Relaxed structures from a DFT study of SiBr2Cl adsorbed on Si-terminated tetragonal MoSi2(112)

They can include metastable forms and reference structures, such as a clean host or a free molecule. Learned potentials proposed many of the starting structures, and made any amorphous part.

A slab (Br2ClMo24Si61), relaxed in rev-vdW-DF2 with the first 48 atoms held:
88
Lattice="12.8556 0 0 -3.222 9.6417 0 0 0 25" pbc="T T F"
Si 3.178 3.18 6
Si 9.606 3.18 6
Si -0.039 6.394 6
Si 6.389 6.394 6
Si 3.172 9.608 6
Si 9.6 9.608 6
Si 5.609 2.397 6.673
Si 12.036 2.397 6.673
Si 2.392 5.611 6.673
Si 8.82 5.611 6.673
Si -0.825 8.825 6.673
Si 5.603 8.825 6.673
Mo 1.581 1.583 7.321
Mo 8.009 1.583 7.321
Mo 4.793 4.797 7.321
Mo 11.22 4.797 7.321
Mo 1.576 8.011 7.321
Mo 8.004 8.011 7.321
Si 3.982 0.769 7.968
Si 10.41 0.769 7.968
Si 0.765 3.983 7.968
Si 7.193 3.983 7.968
Si 3.977 7.197 7.968
Si 10.404 7.197 7.968
Si 3.196 3.199 8.641
Si 9.624 3.199 8.641
Si -0.02 6.413 8.641
Si 6.407 6.413 8.641
Si 3.191 9.627 8.641
Si 9.619 9.627 8.641
Mo 5.597 2.385 9.289
Mo 12.024 2.385 9.289
Mo 2.38 5.599 9.289
Mo 8.808 5.599 9.289
Mo -0.836 8.813 9.289
Mo 5.591 8.813 9.289
Si 1.57 1.571 9.937
Si 7.997 1.571 9.937
Si 4.781 4.785 9.937
Si 11.209 4.785 9.937
Si 1.564 7.999 9.937
Si 7.992 7.999 9.937
Si 4 0.787 10.609
Si 10.428 0.787 10.609
Si 0.784 4.001 10.609
Si 7.212 4.001 10.609
Si 3.995 7.215 10.609
Si 10.423 7.215 10.609
Mo 3.187 3.189 11.264
Mo 9.618 3.191 11.266
Mo -0.018 6.401 11.257
Mo 6.4 6.404 11.264
Mo 3.185 9.618 11.262
Mo 9.608 9.623 11.261
Si 5.604 2.403 11.847
Si 12.032 2.405 11.847
Si 2.388 5.618 11.848
Si 8.823 5.615 11.85
Si -0.819 8.831 11.843
Si 5.603 8.831 11.846
Si 1.589 1.567 12.723
Si 8.02 1.568 12.726
Si 4.801 4.784 12.73
Si 11.223 4.797 12.747
Si 1.585 7.997 12.732
Si 8.021 7.992 12.74
Mo -2.41 7.228 13.135
Mo 4.022 0.805 13.174
Mo 10.451 0.809 13.176
Mo 0.802 4.017 13.169
Mo 7.227 4.015 13.16
Mo 4.021 7.234 13.17
Si 3.215 3.143 13.864
Si 9.623 3.162 13.86
Si 6.446 6.348 13.864
Si -0.009 6.36 13.866
Si 3.212 9.571 13.861
Si 9.639 9.554 13.87
Si -0.602 2.288 14.316
Si 5.841 2.296 14.314
Si 2.605 5.51 14.317
Si -0.66 8.732 14.306
Si 5.827 8.719 14.315
Si 9.031 5.508 14.41
Si 9.087 5.664 16.745
Br -1.633 5.481 17.417
Br 8.312 7.675 17.381
Cl 7.992 4.214 17.734

A slab (Br2ClMo24Si61), relaxed in rev-vdW-DF2 with the first 48 atoms held:
88
Lattice="12.8556 0 0 -3.222 9.6417 0 0 0 25" pbc="T T F"
Si 3.178 3.18 6
Si 9.606 3.18 6
Si -0.039 6.394 6
Si 6.389 6.394 6
Si 3.172 9.608 6
Si 9.6 9.608 6
Si 5.609 2.397 6.673
Si 12.036 2.397 6.673
Si 2.392 5.611 6.673
Si 8.82 5.611 6.673
Si -0.825 8.825 6.673
Si 5.603 8.825 6.673
Mo 1.581 1.583 7.321
Mo 8.009 1.583 7.321
Mo 4.793 4.797 7.321
Mo 11.22 4.797 7.321
Mo 1.576 8.011 7.321
Mo 8.004 8.011 7.321
Si 3.982 0.769 7.968
Si 10.41 0.769 7.968
Si 0.765 3.983 7.968
Si 7.193 3.983 7.968
Si 3.977 7.197 7.968
Si 10.404 7.197 7.968
Si 3.196 3.199 8.641
Si 9.624 3.199 8.641
Si -0.02 6.413 8.641
Si 6.407 6.413 8.641
Si 3.191 9.627 8.641
Si 9.619 9.627 8.641
Mo 5.597 2.385 9.289
Mo 12.024 2.385 9.289
Mo 2.38 5.599 9.289
Mo 8.808 5.599 9.289
Mo -0.836 8.813 9.289
Mo 5.591 8.813 9.289
Si 1.57 1.571 9.937
Si 7.997 1.571 9.937
Si 4.781 4.785 9.937
Si 11.209 4.785 9.937
Si 1.564 7.999 9.937
Si 7.992 7.999 9.937
Si 4 0.787 10.609
Si 10.428 0.787 10.609
Si 0.784 4.001 10.609
Si 7.212 4.001 10.609
Si 3.995 7.215 10.609
Si 10.423 7.215 10.609
Mo 3.19 3.189 11.263
Mo 9.614 3.195 11.261
Mo -0.029 6.403 11.264
Mo 6.402 6.405 11.266
Mo 3.184 9.617 11.264
Mo 9.621 9.614 11.257
Si 5.609 2.403 11.846
Si 12.042 2.403 11.844
Si 2.387 5.617 11.846
Si 8.816 5.619 11.847
Si -0.829 8.833 11.847
Si 5.607 8.829 11.851
Si 1.591 1.569 12.732
Si 8.027 1.563 12.74
Si 4.804 4.782 12.725
Si 11.228 4.78 12.723
Si 1.586 7.997 12.73
Si 8.006 8.011 12.744
Mo 10.451 0.8 13.137
Mo 4.027 0.806 13.17
Mo 0.805 4.019 13.174
Mo 7.235 4.023 13.176
Mo -2.415 7.231 13.17
Mo 4.012 7.229 13.159
Si 3.218 3.142 13.862
Si 9.645 3.125 13.87
Si -0.001 6.356 13.864
Si 6.406 6.372 13.86
Si 3.232 9.56 13.865
Si 9.632 9.573 13.864
Si -0.651 2.302 14.306
Si 5.837 2.287 14.313
Si 2.628 5.508 14.313
Si 9.04 5.499 14.315
Si -0.606 8.72 14.316
Si 5.822 8.713 14.412
Si 5.892 8.849 16.75
Br 8.207 1.154 17.411
Cl 7.873 8.828 17.37
Br 4.844 7.171 17.797

A slab (Br2ClMo24Si61), relaxed in rev-vdW-DF2 with the first 48 atoms held:
88
Lattice="12.8556 0 0 -3.222 9.6417 0 0 0 25" pbc="T T F"
Si 3.178 3.18 6
Si 9.606 3.18 6
Si -0.039 6.394 6
Si 6.389 6.394 6
Si 3.172 9.608 6
Si 9.6 9.608 6
Si 5.609 2.397 6.673
Si 12.036 2.397 6.673
Si 2.392 5.611 6.673
Si 8.82 5.611 6.673
Si -0.825 8.825 6.673
Si 5.603 8.825 6.673
Mo 1.581 1.583 7.321
Mo 8.009 1.583 7.321
Mo 4.793 4.797 7.321
Mo 11.22 4.797 7.321
Mo 1.576 8.011 7.321
Mo 8.004 8.011 7.321
Si 3.982 0.769 7.968
Si 10.41 0.769 7.968
Si 0.765 3.983 7.968
Si 7.193 3.983 7.968
Si 3.977 7.197 7.968
Si 10.404 7.197 7.968
Si 3.196 3.199 8.641
Si 9.624 3.199 8.641
Si -0.02 6.413 8.641
Si 6.407 6.413 8.641
Si 3.191 9.627 8.641
Si 9.619 9.627 8.641
Mo 5.597 2.385 9.289
Mo 12.024 2.385 9.289
Mo 2.38 5.599 9.289
Mo 8.808 5.599 9.289
Mo -0.836 8.813 9.289
Mo 5.591 8.813 9.289
Si 1.57 1.571 9.937
Si 7.997 1.571 9.937
Si 4.781 4.785 9.937
Si 11.209 4.785 9.937
Si 1.564 7.999 9.937
Si 7.992 7.999 9.937
Si 4 0.787 10.609
Si 10.428 0.787 10.609
Si 0.784 4.001 10.609
Si 7.212 4.001 10.609
Si 3.995 7.215 10.609
Si 10.423 7.215 10.609
Mo 3.191 3.191 11.266
Mo 9.615 3.189 11.264
Mo -0.028 6.403 11.265
Mo 6.41 6.4 11.257
Mo 3.18 9.623 11.261
Mo 9.613 9.617 11.263
Si 5.605 2.405 11.847
Si 12.032 2.403 11.847
Si 8.816 5.618 11.848
Si -0.825 8.831 11.846
Si 5.609 8.831 11.843
Si 2.396 5.615 11.85
Si 1.593 1.568 12.726
Si 8.016 1.567 12.723
Si 4.795 4.797 12.747
Si 11.23 4.783 12.731
Si 1.594 7.992 12.738
Si 8.013 7.996 12.732
Mo 4.018 7.228 13.135
Mo 4.023 0.809 13.176
Mo 10.449 0.805 13.174
Mo 0.8 4.015 13.161
Mo 7.229 4.017 13.169
Mo -2.407 7.233 13.17
Si 9.643 3.143 13.864
Si 3.196 3.161 13.86
Si 0.019 6.347 13.864
Si 6.419 6.359 13.866
Si 3.211 9.554 13.87
Si 9.639 9.571 13.862
Si -0.585 2.295 14.313
Si 5.827 2.288 14.315
Si 9.033 5.509 14.316
Si -0.598 8.716 14.314
Si 5.769 8.731 14.306
Si 2.607 5.506 14.411
Si 2.668 5.647 16.747
Br 4.807 5.476 17.411
Br 1.876 7.646 17.399
Cl 1.591 4.179 17.728

A slab (Br2ClMo24Si61), relaxed in rev-vdW-DF2 with the first 48 atoms held:
88
Lattice="12.8556 0 0 -3.222 9.6417 0 0 0 25" pbc="T T F"
Si 3.178 3.18 6
Si 9.606 3.18 6
Si -0.039 6.394 6
Si 6.389 6.394 6
Si 3.172 9.608 6
Si 9.6 9.608 6
Si 5.609 2.397 6.673
Si 12.036 2.397 6.673
Si 2.392 5.611 6.673
Si 8.82 5.611 6.673
Si -0.825 8.825 6.673
Si 5.603 8.825 6.673
Mo 1.581 1.583 7.321
Mo 8.009 1.583 7.321
Mo 4.793 4.797 7.321
Mo 11.22 4.797 7.321
Mo 1.576 8.011 7.321
Mo 8.004 8.011 7.321
Si 3.982 0.769 7.968
Si 10.41 0.769 7.968
Si 0.765 3.983 7.968
Si 7.193 3.983 7.968
Si 3.977 7.197 7.968
Si 10.404 7.197 7.968
Si 3.196 3.199 8.641
Si 9.624 3.199 8.641
Si -0.02 6.413 8.641
Si 6.407 6.413 8.641
Si 3.191 9.627 8.641
Si 9.619 9.627 8.641
Mo 5.597 2.385 9.289
Mo 12.024 2.385 9.289
Mo 2.38 5.599 9.289
Mo 8.808 5.599 9.289
Mo -0.836 8.813 9.289
Mo 5.591 8.813 9.289
Si 1.57 1.571 9.937
Si 7.997 1.571 9.937
Si 4.781 4.785 9.937
Si 11.209 4.785 9.937
Si 1.564 7.999 9.937
Si 7.992 7.999 9.937
Si 4 0.787 10.609
Si 10.428 0.787 10.609
Si 0.784 4.001 10.609
Si 7.212 4.001 10.609
Si 3.995 7.215 10.609
Si 10.423 7.215 10.609
Mo 3.198 3.187 11.257
Mo 9.617 3.19 11.265
Mo -0.031 6.409 11.261
Mo 6.401 6.404 11.263
Mo 3.182 9.617 11.264
Mo 9.613 9.618 11.265
Si 5.605 2.404 11.848
Si 2.397 5.617 11.843
Si 8.82 5.617 11.847
Si -0.829 8.833 11.846
Si 5.598 8.831 11.846
Si 12.04 2.401 11.851
Si 1.583 1.583 12.746
Si 8.018 1.57 12.731
Si 4.802 4.782 12.731
Si 11.238 4.778 12.737
Si 1.583 7.994 12.724
Si 8.015 7.996 12.725
Mo 0.806 4.014 13.136
Mo 4.018 0.803 13.169
Mo 10.445 0.801 13.159
Mo 7.237 4.019 13.17
Mo -2.41 7.237 13.176
Mo 4.017 7.233 13.174
Si 3.207 3.145 13.866
Si 9.663 3.133 13.866
Si 0.001 6.341 13.869
Si 6.429 6.357 13.862
Si 3.211 9.572 13.864
Si 9.616 9.588 13.86
Si 5.819 2.298 14.317
Si 2.561 5.515 14.305
Si 9.044 5.503 14.314
Si -0.606 8.716 14.315
Si 5.838 8.723 14.312
Si -0.601 2.288 14.412
Si -0.519 2.385 16.752
Br 1.635 2.308 17.386
Cl -1.319 4.176 17.423
Br 11.262 0.708 17.775

A slab (Br2ClMo24Si61), relaxed in rev-vdW-DF2 with the first 48 atoms held:
88
Lattice="12.8556 0 0 -3.222 9.6417 0 0 0 25" pbc="T T F"
Si 3.178 3.18 6
Si 9.606 3.18 6
Si -0.039 6.394 6
Si 6.389 6.394 6
Si 3.172 9.608 6
Si 9.6 9.608 6
Si 5.609 2.397 6.673
Si 12.036 2.397 6.673
Si 2.392 5.611 6.673
Si 8.82 5.611 6.673
Si -0.825 8.825 6.673
Si 5.603 8.825 6.673
Mo 1.581 1.583 7.321
Mo 8.009 1.583 7.321
Mo 4.793 4.797 7.321
Mo 11.22 4.797 7.321
Mo 1.576 8.011 7.321
Mo 8.004 8.011 7.321
Si 3.982 0.769 7.968
Si 10.41 0.769 7.968
Si 0.765 3.983 7.968
Si 7.193 3.983 7.968
Si 3.977 7.197 7.968
Si 10.404 7.197 7.968
Si 3.196 3.199 8.641
Si 9.624 3.199 8.641
Si -0.02 6.413 8.641
Si 6.407 6.413 8.641
Si 3.191 9.627 8.641
Si 9.619 9.627 8.641
Mo 5.597 2.385 9.289
Mo 12.024 2.385 9.289
Mo 2.38 5.599 9.289
Mo 8.808 5.599 9.289
Mo -0.836 8.813 9.289
Mo 5.591 8.813 9.289
Si 1.57 1.571 9.937
Si 7.997 1.571 9.937
Si 4.781 4.785 9.937
Si 11.209 4.785 9.937
Si 1.564 7.999 9.937
Si 7.992 7.999 9.937
Si 4 0.787 10.609
Si 10.428 0.787 10.609
Si 0.784 4.001 10.609
Si 7.212 4.001 10.609
Si 3.995 7.215 10.609
Si 10.423 7.215 10.609
Mo 3.186 3.195 11.261
Mo 9.618 3.19 11.262
Mo -0.025 6.405 11.266
Mo 6.398 6.403 11.264
Mo 3.193 9.614 11.257
Mo 9.611 9.617 11.264
Si 5.614 2.403 11.843
Si 12.037 2.403 11.846
Si 2.388 5.619 11.847
Si 8.815 5.617 11.846
Si 5.599 8.832 11.847
Si -0.821 8.829 11.851
Si 1.599 1.563 12.739
Si 8.019 1.569 12.732
Si 4.8 4.78 12.723
Si 11.232 4.782 12.725
Si 1.579 8.011 12.744
Si 8.014 7.997 12.729
Mo 4.024 0.8 13.137
Mo 10.455 0.806 13.17
Mo 0.807 4.023 13.176
Mo 7.233 4.019 13.174
Mo -2.416 7.229 13.159
Mo 4.013 7.231 13.17
Si 3.217 3.125 13.87
Si 9.646 3.142 13.862
Si -0.023 6.372 13.861
Si 6.427 6.356 13.864
Si 3.204 9.574 13.864
Si 9.659 9.56 13.864
Si -0.589 2.286 14.314
Si 5.776 2.302 14.306
Si 2.612 5.499 14.315
Si 9.056 5.508 14.312
Si 5.822 8.72 14.316
Si -0.607 8.714 14.412
Si -0.544 8.846 16.75
Br 1.777 1.152 17.415
Cl 1.434 8.815 17.375
Br -1.602 7.169 17.79
